Relaxed structures from a DFT study of these cases:
- an O vacancy with added S near the interface of amorphous HfO2 on amorphous InGaZn4O7
- an O vacancy near the interface of amorphous HfO2 on amorphous InGaZn4O7

They can include metastable forms and reference structures, such as a clean host or a free molecule. Learned potentials proposed many of the starting structures, and made any amorphous part.

A periodic cell (Ga11Hf40In11O156SZn44, charge +3, net moment 1 μB), relaxed in r2SCAN:
263
Lattice="11 0 0 0 11 0 0 0 26.5684" pbc="T T T"
O 4.393 8.617 0.112
O 10.943 7.11 0.556
O 2.956 6.462 0.652
In 1.436 2.519 0.864
O 6.751 8.963 0.93
O 9.702 9.481 0.883
Zn 7.338 7.116 1.134
Zn 0.109 10.797 1.055
O 1.896 10.007 1.215
O 6.174 5.559 1.314
Zn 5.93 1.785 1.432
Zn 2.862 8.377 1.434
O 1.268 4.479 1.483
O 5.178 10.992 1.497
In 7.982 10.49 1.612
O 10.837 1.556 2.026
Zn 4.42 6.01 1.972
Zn 3.319 0.063 2.096
Zn 10.169 7.913 2.19
O 7.778 1.433 2.313
O 2.613 1.843 2.466
O 5.368 3.257 2.508
Zn 5.519 9.137 2.532
O 8.892 4.116 2.645
Zn 6.919 4.358 2.686
Ga 9.283 2.354 2.778
O 8.421 7.253 2.782
O 4.205 7.802 2.849
Zn 1.47 5.178 3.226
O 3.458 5.405 3.599
O 0.116 6.518 3.635
O 7.042 9.944 3.58
Zn 0.976 1.838 3.72
In 3.728 3.204 3.722
O 10.267 9.18 3.895
O 3.992 10.566 3.951
In 9.059 5.693 4.098
Zn 5.787 0.248 4.354
O 1.722 3.52 4.426
Zn 8.216 8.681 4.448
O 9.955 1.873 4.508
O 2.193 8.361 4.541
O 7.098 4.866 4.592
Ga 3.606 7.032 4.6
Zn 10.152 10.938 4.717
Ga 0.411 7.963 4.756
O 5.044 2.067 4.996
O 1.287 0.296 5.075
Ga 2.756 10.031 5.145
Zn 6.392 3.353 5.468
O 8.293 7.182 5.649
O 5.07 7.381 5.662
O 10.076 4.949 5.833
Zn 1.069 4.681 5.904
Zn 9.586 3.062 6.099
Zn 6.544 6.141 6.053
O 8.918 10.384 6.108
O 2.408 6.097 6.224
O 6.025 10.853 6.352
Ga 1.217 1.342 6.63
O 0.122 7.94 6.566
Zn 4.705 1.313 6.75
O 7.789 2.412 6.721
Zn 5.4 8.986 6.674
Ga 7.705 0.496 6.919
O 0.483 2.982 6.912
O 5.395 4.503 6.86
O 3.311 9.489 6.862
In 9.508 6.56 7.281
O 2.89 1.131 7.386
Zn 3.743 5.29 7.42
Zn 10.221 9.56 7.357
Zn 2.023 7.666 7.523
O 0.18 0.259 7.711
O 7.696 5.491 7.928
O 6.405 8.341 8.269
In 6.64 3.632 8.385
O 5.276 2.009 8.496
Ga 2.697 10.457 8.453
O 7.726 0.263 8.739
Zn 0.698 3.881 8.692
O 10.764 5.583 8.681
O 2.66 4.141 8.85
O 3.559 6.892 8.78
O 9.453 8.372 8.752
O 1.538 9.052 8.879
Zn 3.365 2.35 9.176
Zn 4.68 8.374 9.339
Ga 0.291 0.923 9.435
In 6.773 6.464 9.504
Zn 5.807 0.529 9.612
O 4.247 10.254 9.581
O 2.095 0.779 9.825
O 10.72 2.599 9.784
In 7.761 9.34 9.762
O 5.415 4.896 10.008
In 10.987 8.932 10.304
Zn 8.325 1.347 10.402
O 7.42 3.104 10.38
In 3.372 5.514 10.379
Ga 10.287 5.925 10.386
O 10.151 10.887 10.385
O 8.452 6.138 10.817
O 6.12 8.018 10.76
O 4.115 2.093 11.038
O 0.555 7.074 11.114
O 6.971 10.967 11.115
Zn 5.627 3.342 11.315
In 3.392 0.005 11.508
O 8.991 8.882 11.482
Zn 8.443 4.292 11.588
Zn 10.794 2.647 11.732
O 10.442 4.567 11.674
O 1.627 9.825 11.906
O 2.35 4.63 12.017
O 3.771 6.909 12.03
Zn 2.187 8.022 12.126
Zn 9.425 10.642 12.229
O 9.129 1.619 12.292
Zn 2.764 2.703 12.324
Ga 5.243 7.956 12.422
Zn 8.329 7.39 12.47
O 4.765 9.726 12.601
Zn 0.702 5.648 12.793
O 1.045 1.814 12.923
Zn 6.446 10.731 12.968
O 5.156 3.991 13.122
O 6.579 7.115 13.379
O 3.664 0.903 13.49
O 8.148 4.145 13.505
Zn 3.51 5.114 13.588
Zn 1.071 10.757 13.629
O 6.547 1.585 13.745
O 1.455 7.257 13.736
Ga 8.238 2.331 13.775
Zn 6.471 5.152 13.799
O 9.55 6.725 13.82
O 10.173 10.001 13.906
O 3.032 3.192 14.348
Zn 10.762 8.142 14.329
O 7.16 9.65 14.509
Hf 4.843 2.226 14.649
Zn 4.061 10.24 14.585
S 10.997 4.522 14.757
O 4.49 8.22 14.801
Hf 1.304 2.468 14.917
O 2.172 9.717 14.931
O 9.095 1.508 15.202
O 3.1 5.725 15.4
Hf 2.567 7.686 15.444
Hf 8.792 10.429 15.419
O 0.831 0.742 15.578
Hf 8.947 5.83 15.573
O 6.921 5.865 15.568
Hf 6.37 7.886 15.586
O 4.792 0.652 15.984
O 5.059 3.688 16.079
O 8.533 7.868 16.098
O 0.626 7.879 16.172
O 8.225 3.998 16.34
O 10.162 9.859 16.667
O 1.791 3.251 16.757
O 7.615 0.441 16.887
Hf 1.291 10.235 16.893
Hf 3.342 4.593 17.089
O 5.245 6.546 17.125
O 5.871 9.069 17.12
Hf 8.779 2.264 17.215
O 2.847 8.771 17.227
Hf 6.486 4.727 17.42
O 9.882 5.978 17.36
Hf 10.209 7.956 17.624
Hf 5.713 0.028 17.684
O 1.954 0.697 18.031
O 10.128 1.01 18.235
O 10.225 3.483 18.167
O 2.859 6.176 18.27
Hf 4.32 7.865 18.321
O 7.239 2.83 18.351
Hf 0.883 2.273 18.533
O 4.81 4.237 18.521
O 0.34 9.463 18.704
O 7.595 5.818 18.764
O 8.765 8.666 18.912
O 7.39 0.12 19.04
O 4.592 9.883 18.985
O 5.06 1.478 19.229
O 2.268 3.765 19.207
Hf 9.452 5.07 19.264
O 0.349 6.979 19.386
Hf 9.437 10.58 19.557
O 5.638 7.454 19.858
Hf 4.125 3.209 20.113
Hf 1.828 5.655 20.073
Hf 7.161 2.003 20.313
Hf 7.649 7.709 20.291
Hf 1.098 8.756 20.418
O 0.611 1.97 20.53
O 8.569 3.649 20.452
O 2.858 7.587 20.481
O 2.385 10.321 20.616
Hf 4.336 10.963 20.598
O 10.925 4.689 20.722
O 8.955 1.138 20.752
O 8.964 6.408 20.952
O 5.859 3.397 21.115
O 10.867 10.34 21.076
O 3.322 1.656 21.245
O 3.544 4.987 21.166
O 8.352 9.521 21.279
O 6.203 0.485 21.387
Hf 9.986 2.715 21.583
Hf 4.702 7.401 21.691
Hf 1.566 0.704 21.891
O 4.716 9.454 21.936
O 10.957 7.992 22.085
O 6.721 7.976 22.169
O 1.41 5.976 22.283
Hf 10.227 5.904 22.48
O 5.743 5.873 22.631
O 7.848 2.515 22.682
Hf 6.631 10.018 22.708
Hf 9.909 9.831 22.882
O 10.811 1.178 22.956
O 1.762 3.273 22.993
Hf 6.524 4.057 22.954
Hf 2.969 4.717 23.141
O 1.605 9.73 23.063
O 10.316 3.945 23.185
O 3.546 7.272 23.356
O 8.267 5.433 23.491
Hf 1.517 7.711 23.515
O 4.623 3.492 23.63
O 8.305 10.872 23.57
O 2.329 0.992 23.837
O 8.845 8.233 23.775
Hf 7.105 7.073 24.113
O 5.742 0.615 24.205
Hf 0.562 2.477 24.499
O 10.939 6.701 24.483
O 6.087 8.892 24.5
Hf 7.73 1.464 24.66
Hf 4.035 1.877 24.81
O 10.768 9.661 24.781
Zn 9.136 4.12 24.866
O 2.434 5.681 24.853
O 7.154 3.545 24.993
O 9.515 2.16 25.106
Hf 1.84 10.421 25.119
O 5.59 6.101 25.241
O 2.136 8.388 25.32
Hf 3.899 7.147 25.483
O 2.446 2.9 25.636
O 0.002 4.097 25.728
Hf 9.833 8.087 25.674
O 3.698 0.05 25.756
O 8.161 7.003 25.922
O 0.767 0.917 26.042
Hf 5.573 10.169 26.067
O 7.312 0.354 26.313
O 5.22 2.613 26.341
Zn 5.93 4.442 26.283
Hf 1.09 5.642 26.422

A periodic cell (Ga11Hf40In11O156SZn44, charge +3, net moment 1 μB), relaxed in r2SCAN:
263
Lattice="11 0 0 0 11 0 0 0 26.5684" pbc="T T T"
O 4.405 8.615 0.108
O 2.97 6.456 0.642
O 10.956 7.109 0.559
In 1.446 2.518 0.864
O 6.763 8.954 0.922
O 9.709 9.476 0.884
Zn 0.114 10.796 1.045
Zn 7.347 7.105 1.125
O 1.903 10.003 1.193
O 6.18 5.551 1.31
Zn 5.936 1.778 1.433
Zn 2.869 8.373 1.425
O 1.28 4.478 1.478
O 5.188 10.983 1.495
In 7.988 10.48 1.617
O 10.843 1.551 2.021
Zn 4.425 5.999 1.968
Zn 3.325 0.055 2.088
Zn 10.172 7.906 2.191
O 7.781 1.423 2.317
O 2.619 1.833 2.463
O 5.371 3.25 2.506
Zn 5.526 9.12 2.521
O 8.895 4.108 2.637
Zn 6.923 4.349 2.681
Ga 9.287 2.346 2.774
O 8.424 7.244 2.776
O 4.206 7.793 2.841
Zn 1.471 5.168 3.226
O 3.46 5.394 3.592
O 0.116 6.505 3.633
O 7.041 9.93 3.576
Zn 0.979 1.826 3.717
In 3.73 3.195 3.72
O 10.268 9.168 3.893
O 3.986 10.555 3.945
In 9.059 5.683 4.092
Zn 5.782 0.233 4.346
O 1.722 3.508 4.422
O 9.956 1.861 4.503
O 2.192 8.349 4.53
Zn 8.217 8.674 4.452
O 7.101 4.851 4.587
Ga 3.604 7.021 4.592
Zn 10.152 10.927 4.712
Ga 0.411 7.949 4.754
O 5.042 2.051 4.989
O 1.283 0.282 5.069
Ga 2.752 10.018 5.138
Zn 6.393 3.335 5.458
O 8.293 7.168 5.642
O 5.069 7.363 5.653
O 10.073 4.933 5.825
Zn 1.065 4.665 5.901
Zn 6.543 6.123 6.049
Zn 9.58 3.047 6.095
O 8.911 10.366 6.095
O 2.403 6.084 6.211
O 6.017 10.836 6.343
Ga 1.21 1.325 6.627
O 0.121 7.926 6.563
Zn 4.698 1.299 6.743
O 7.784 2.393 6.712
Zn 5.396 8.97 6.663
O 5.389 4.48 6.847
Ga 7.698 0.478 6.91
O 0.476 2.964 6.907
O 3.303 9.469 6.856
In 9.505 6.542 7.274
Zn 10.212 9.543 7.349
O 2.884 1.111 7.378
Zn 3.739 5.272 7.399
Zn 2.023 7.655 7.516
O 0.173 0.239 7.706
O 7.688 5.472 7.911
O 6.4 8.322 8.255
In 6.631 3.611 8.378
Ga 2.691 10.441 8.448
O 5.264 1.989 8.491
O 7.718 0.244 8.728
Zn 0.688 3.859 8.69
O 10.748 5.559 8.675
O 9.443 8.352 8.741
O 2.653 4.122 8.832
O 3.559 6.877 8.759
O 1.537 9.035 8.883
Zn 3.359 2.334 9.176
Zn 4.677 8.36 9.322
Ga 0.281 0.9 9.433
In 6.768 6.442 9.489
Zn 5.798 0.51 9.605
O 4.238 10.237 9.574
O 2.088 0.767 9.818
O 10.717 2.577 9.786
In 7.754 9.323 9.752
O 5.411 4.874 9.99
In 10.97 8.911 10.293
Zn 8.318 1.319 10.399
O 7.414 3.077 10.364
In 3.369 5.495 10.351
Ga 10.272 5.905 10.381
O 10.136 10.861 10.375
O 6.124 7.998 10.744
O 8.436 6.11 10.812
O 4.106 2.081 11.043
O 0.545 7.057 11.094
O 6.959 10.942 11.103
Zn 5.63 3.327 11.317
O 8.978 8.855 11.478
In 3.374 10.996 11.505
Zn 8.438 4.258 11.582
Zn 10.785 2.627 11.736
O 10.439 4.551 11.665
O 1.605 9.837 11.924
O 2.357 4.616 11.997
O 3.758 6.897 11.993
Zn 2.19 8.034 12.082
Zn 9.415 10.608 12.235
O 9.132 1.578 12.28
Zn 2.753 2.693 12.323
Ga 5.23 7.939 12.389
Zn 8.286 7.366 12.458
O 4.739 9.702 12.578
Zn 0.731 5.625 12.765
O 1.037 1.825 12.949
Zn 6.421 10.711 12.954
O 5.175 4 13.111
O 6.532 7.087 13.377
O 3.653 0.878 13.504
O 8.142 4.071 13.483
Zn 3.549 5.132 13.543
O 6.523 1.567 13.705
O 1.459 7.265 13.68
Zn 1.042 10.784 13.661
Ga 8.238 2.258 13.773
Zn 6.516 5.113 13.843
O 9.49 6.734 13.83
O 10.155 9.981 13.919
O 3.051 3.2 14.331
Zn 10.764 8.121 14.269
O 7.118 9.632 14.486
Hf 4.848 2.213 14.637
Zn 4.021 10.222 14.577
S 10.945 4.542 14.723
O 4.442 8.242 14.816
Hf 1.316 2.535 14.934
O 2.106 9.717 14.975
O 9.055 1.427 15.209
O 3.116 5.745 15.347
Hf 2.489 7.678 15.44
Hf 6.324 7.899 15.548
Hf 8.796 10.24 15.485
O 0.876 0.818 15.618
O 6.975 5.914 15.59
Hf 8.988 5.92 15.639
O 4.803 0.661 15.998
O 5.1 3.708 16.033
O 0.544 7.59 16.097
O 8.536 8.022 16.065
O 8.271 4.033 16.346
O 10.342 9.81 16.636
O 1.81 3.336 16.766
O 7.665 0.355 16.91
Hf 3.387 4.654 17.047
Hf 1.365 10.345 16.957
O 5.197 6.511 17.1
O 5.84 9.05 17.118
Hf 8.81 2.242 17.168
O 2.775 8.757 17.244
Hf 6.502 4.708 17.398
O 9.806 6.045 17.476
Hf 5.728 0.02 17.686
Hf 10.36 7.975 17.698
O 2.023 0.808 18.077
O 10.15 1.009 18.223
O 10.215 3.492 18.158
O 7.252 2.789 18.301
O 2.865 6.181 18.276
Hf 4.313 7.868 18.306
O 4.815 4.207 18.491
Hf 0.888 2.347 18.56
O 0.406 9.536 18.748
O 7.526 5.791 18.79
O 8.82 8.672 18.894
O 7.394 0.079 19.048
O 4.563 9.903 18.966
O 5.094 1.479 19.236
O 2.256 3.785 19.27
Hf 9.378 5.039 19.284
O 0.439 7.07 19.394
Hf 9.457 10.591 19.566
O 5.642 7.491 19.84
Hf 4.133 3.225 20.106
Hf 1.839 5.677 20.089
Hf 7.146 1.98 20.273
Hf 7.658 7.74 20.267
O 0.585 1.996 20.547
O 8.533 3.625 20.462
O 2.89 7.607 20.498
Hf 1.14 8.793 20.469
O 2.403 10.364 20.633
Hf 4.35 10.975 20.598
O 10.901 4.738 20.703
O 8.941 1.135 20.75
O 8.961 6.427 20.928
O 5.871 3.383 21.112
O 10.874 10.362 21.101
O 3.339 1.677 21.239
O 3.576 5.013 21.168
O 8.367 9.524 21.272
O 6.211 0.494 21.4
Hf 9.949 2.702 21.616
Hf 4.72 7.4 21.685
Hf 1.574 0.746 21.894
O 4.733 9.458 21.929
O 10.964 7.988 22.095
O 6.738 7.977 22.157
O 1.424 5.972 22.278
Hf 10.228 5.917 22.467
O 5.768 5.872 22.633
O 7.89 2.52 22.71
Hf 6.644 10.019 22.707
Hf 6.539 4.051 22.944
Hf 9.925 9.831 22.896
O 10.814 1.189 22.971
O 1.783 3.262 22.987
Hf 2.985 4.714 23.137
O 1.609 9.717 23.054
O 10.338 3.957 23.183
O 3.566 7.274 23.353
O 8.287 5.437 23.472
Hf 1.532 7.701 23.521
O 4.639 3.492 23.628
O 8.318 10.874 23.573
O 2.344 0.986 23.837
O 8.857 8.233 23.776
Hf 7.117 7.069 24.102
O 5.758 0.616 24.21
Hf 0.575 2.485 24.506
O 10.951 6.7 24.488
O 6.1 8.889 24.494
Hf 7.747 1.465 24.672
Hf 4.05 1.876 24.811
O 2.445 5.684 24.842
O 10.78 9.662 24.792
Zn 9.148 4.128 24.862
O 7.166 3.55 24.989
O 9.529 2.167 25.119
Hf 1.852 10.418 25.119
O 5.606 6.1 25.239
O 2.151 8.386 25.319
Hf 3.917 7.146 25.478
O 2.459 2.902 25.634
O 0.015 4.101 25.728
Hf 9.842 8.081 25.677
O 3.711 0.049 25.755
O 8.175 6.988 25.915
O 0.781 0.919 26.039
Hf 5.587 10.166 26.063
O 7.325 0.348 26.319
O 5.231 2.609 26.342
Zn 5.942 4.438 26.277
Hf 1.104 5.645 26.42

A periodic cell (Ga11Hf40In11O156SZn44, charge +4), relaxed in r2SCAN:
263
Lattice="11 0 0 0 11 0 0 0 26.5684" pbc="T T T"
O 4.364 8.576 0.077
O 2.928 6.407 0.622
O 10.916 7.069 0.566
In 1.45 2.495 0.842
O 9.66 9.449 0.928
O 6.698 8.911 0.956
Zn 7.307 7.077 1.144
Zn 0.071 10.769 1.056
O 1.857 9.957 1.223
O 6.159 5.51 1.309
Zn 5.925 1.751 1.407
O 1.249 4.447 1.442
Zn 2.829 8.323 1.396
O 5.184 10.939 1.514
In 7.939 10.457 1.626
Zn 4.391 5.974 1.945
O 10.834 1.534 2.02
Zn 3.302 0.017 2.055
Zn 10.143 7.878 2.196
O 7.761 1.403 2.327
O 2.623 1.805 2.437
O 5.388 3.212 2.525
O 8.879 4.085 2.647
Zn 5.47 9.116 2.578
Zn 6.918 4.327 2.69
Ga 9.275 2.318 2.774
O 8.39 7.214 2.784
O 4.174 7.756 2.824
Zn 1.455 5.138 3.185
O 3.446 5.36 3.576
O 0.104 6.477 3.625
O 7.024 9.903 3.59
Zn 0.973 1.8 3.698
In 3.721 3.17 3.71
O 10.249 9.131 3.903
O 3.998 10.515 3.925
In 9.06 5.662 4.098
Zn 5.783 0.238 4.344
O 1.71 3.483 4.397
O 9.949 1.835 4.504
O 2.185 8.323 4.523
Zn 8.214 8.672 4.489
O 7.096 4.825 4.588
Ga 3.59 6.984 4.59
Ga 0.409 7.92 4.748
Zn 10.158 10.902 4.702
O 5.036 2.042 4.989
O 1.283 0.257 5.056
Ga 2.755 9.992 5.12
Zn 6.397 3.309 5.478
O 5.073 7.348 5.627
O 8.279 7.135 5.651
O 10.081 4.919 5.829
Zn 1.076 4.647 5.88
Zn 6.541 6.106 6.049
Zn 9.592 3.03 6.092
O 8.91 10.328 6.082
O 2.418 6.068 6.198
O 6.029 10.829 6.342
Ga 1.211 1.306 6.612
O 0.119 7.895 6.559
Zn 5.409 8.954 6.642
Zn 4.706 1.279 6.741
O 7.794 2.381 6.714
O 3.312 9.442 6.835
Ga 7.717 0.463 6.898
O 0.492 2.953 6.899
O 5.414 4.5 6.853
O 2.89 1.091 7.345
In 9.521 6.519 7.287
Zn 10.234 9.531 7.342
Zn 3.751 5.277 7.408
Zn 2.033 7.643 7.508
O 0.146 0.253 7.699
O 7.717 5.448 7.927
O 6.427 8.301 8.227
In 6.649 3.612 8.399
Ga 2.71 10.425 8.419
O 5.279 1.999 8.478
O 7.756 0.245 8.721
Zn 0.712 3.839 8.674
O 10.75 5.519 8.696
O 9.45 8.346 8.733
O 2.671 4.128 8.82
O 3.555 6.865 8.782
O 1.525 9.038 8.847
Zn 3.363 2.335 9.159
Zn 4.712 8.337 9.285
Ga 0.306 0.89 9.433
Zn 5.855 0.5 9.543
In 6.824 6.428 9.507
O 4.29 10.233 9.504
In 7.771 9.323 9.746
O 2.123 0.759 9.777
O 10.78 2.575 9.831
O 5.439 4.877 9.996
In 10.966 8.891 10.276
Zn 8.338 1.361 10.419
O 7.436 3.112 10.418
In 3.393 5.45 10.366
Ga 10.324 5.831 10.419
O 10.166 10.866 10.401
O 6.173 8.001 10.715
O 8.49 6.074 10.839
O 4.08 2.155 11.019
O 0.598 7.032 11.065
O 6.991 10.994 11.098
Zn 5.629 3.341 11.336
In 3.481 0.027 11.424
O 9.002 8.84 11.473
Zn 8.466 4.258 11.678
Zn 10.838 2.607 11.77
O 10.501 4.541 11.785
O 1.721 9.828 11.786
Zn 2.271 8.023 11.946
O 3.825 6.873 12.001
O 2.395 4.585 12.067
Zn 9.349 10.629 12.217
O 9.141 1.645 12.323
Ga 5.29 7.969 12.358
Zn 2.85 2.659 12.505
Zn 8.367 7.329 12.466
O 4.788 9.718 12.491
Zn 0.804 5.715 12.779
Zn 6.372 10.888 12.944
O 1.033 1.688 13.042
O 5.14 4.001 13.157
O 3.94 0.956 13.372
O 6.57 7.075 13.357
Zn 1.1 10.664 13.442
Zn 3.573 5.213 13.538
O 8.216 4.205 13.624
O 1.493 7.469 13.619
O 9.615 6.655 13.826
O 10.251 10.027 13.842
O 6.665 1.666 13.877
Ga 8.374 2.356 13.903
Zn 6.442 5.124 13.992
Zn 10.751 8.138 14.327
O 7.25 9.691 14.291
O 2.905 2.987 14.559
Zn 4.087 10.398 14.619
Hf 4.882 2.294 14.728
O 4.556 8.447 14.802
Hf 1.006 2.486 14.937
O 2.115 10.069 15.009
S 0.523 4.877 15.107
O 9.627 1.776 15.178
O 3.216 5.965 15.271
Hf 2.592 7.893 15.307
Hf 9.043 5.542 15.446
Hf 6.548 8.084 15.388
Hf 8.909 10.33 15.424
O 7.112 6.074 15.656
O 5.16 3.879 15.972
O 8.633 8.363 16.024
O 4.842 0.738 16.054
O 0.691 7.798 16.108
O 8.186 3.884 16.253
O 1.425 4.231 16.348
O 7.712 0.513 16.546
O 1.053 1.39 16.494
O 10.471 10.031 16.603
Hf 3.476 4.948 17.067
O 5.13 6.397 17.103
O 2.939 8.854 17.146
O 5.997 9.043 17.068
Hf 1.471 10.379 17.1
Hf 8.824 2.181 17.225
O 9.693 6.082 17.246
Hf 6.553 4.718 17.434
Hf 10.26 8.033 17.523
Hf 5.917 0.062 17.685
O 10.252 3.505 18.116
Hf 4.459 7.947 18.183
O 7.25 2.836 18.303
O 10.089 0.982 18.382
O 2.904 6.338 18.385
O 2.129 0.619 18.521
O 4.838 4.223 18.458
Hf 0.859 2.179 18.577
O 0.517 9.321 18.656
O 7.592 5.833 18.807
O 2.252 3.769 18.907
O 8.814 8.643 18.92
O 4.704 9.906 18.926
O 7.426 0.22 19.061
O 5.102 1.471 19.191
Hf 9.512 5.113 19.228
O 0.214 6.811 19.302
Hf 9.268 10.583 19.658
O 5.573 7.446 19.832
Hf 4.091 3.159 19.994
Hf 1.761 5.622 20.064
Hf 7.128 1.979 20.301
Hf 7.625 7.652 20.258
O 8.581 3.623 20.4
Hf 1.05 8.745 20.472
Hf 4.307 10.965 20.544
O 0.552 1.957 20.55
O 10.904 4.636 20.735
O 2.667 7.481 20.741
O 2.393 10.22 20.78
O 8.885 1.114 20.904
O 8.93 6.375 20.965
O 5.794 3.383 21.068
O 10.828 10.314 21.077
O 3.266 1.65 21.152
O 3.375 4.775 21.153
O 8.29 9.495 21.295
O 6.1 0.521 21.445
Hf 9.938 2.721 21.589
Hf 4.649 7.4 21.687
Hf 1.537 0.716 21.919
O 4.724 9.429 21.869
O 10.921 7.912 22.079
O 6.702 7.919 22.153
O 1.339 5.841 22.34
Hf 10.159 5.888 22.508
O 5.657 5.843 22.593
O 7.787 2.53 22.704
Hf 6.616 9.989 22.656
O 1.602 3.039 22.912
Hf 6.406 4.029 22.929
Hf 9.93 9.832 22.936
O 10.762 1.088 23.011
Hf 2.797 4.505 23.113
O 1.397 9.676 23.119
O 10.239 3.914 23.217
O 3.565 7.365 23.396
O 8.213 5.43 23.491
Hf 1.524 7.623 23.482
O 4.534 3.421 23.607
O 8.268 10.85 23.572
O 2.403 0.847 23.818
O 8.847 8.204 23.788
Hf 7.082 7.069 24.11
O 5.686 0.596 24.26
Hf 0.434 2.418 24.542
O 10.92 6.681 24.498
O 6.086 8.896 24.477
Hf 7.665 1.43 24.652
Hf 4.011 1.82 24.847
O 2.409 5.64 24.784
Zn 9.036 4.093 24.865
O 10.679 9.707 24.89
O 7.084 3.523 24.968
Hf 1.793 10.36 25.132
O 9.436 2.13 25.161
O 5.583 6.07 25.235
O 2.067 8.327 25.322
O 2.351 2.899 25.535
Hf 3.877 7.088 25.455
O 10.921 4.087 25.721
Hf 9.815 8.065 25.689
O 3.647 0.026 25.842
O 8.114 7.017 25.941
Hf 5.532 10.144 26.046
O 0.75 0.896 26.056
O 7.263 0.33 26.333
Zn 5.884 4.393 26.271
O 5.115 2.598 26.387
Hf 1.052 5.617 26.374
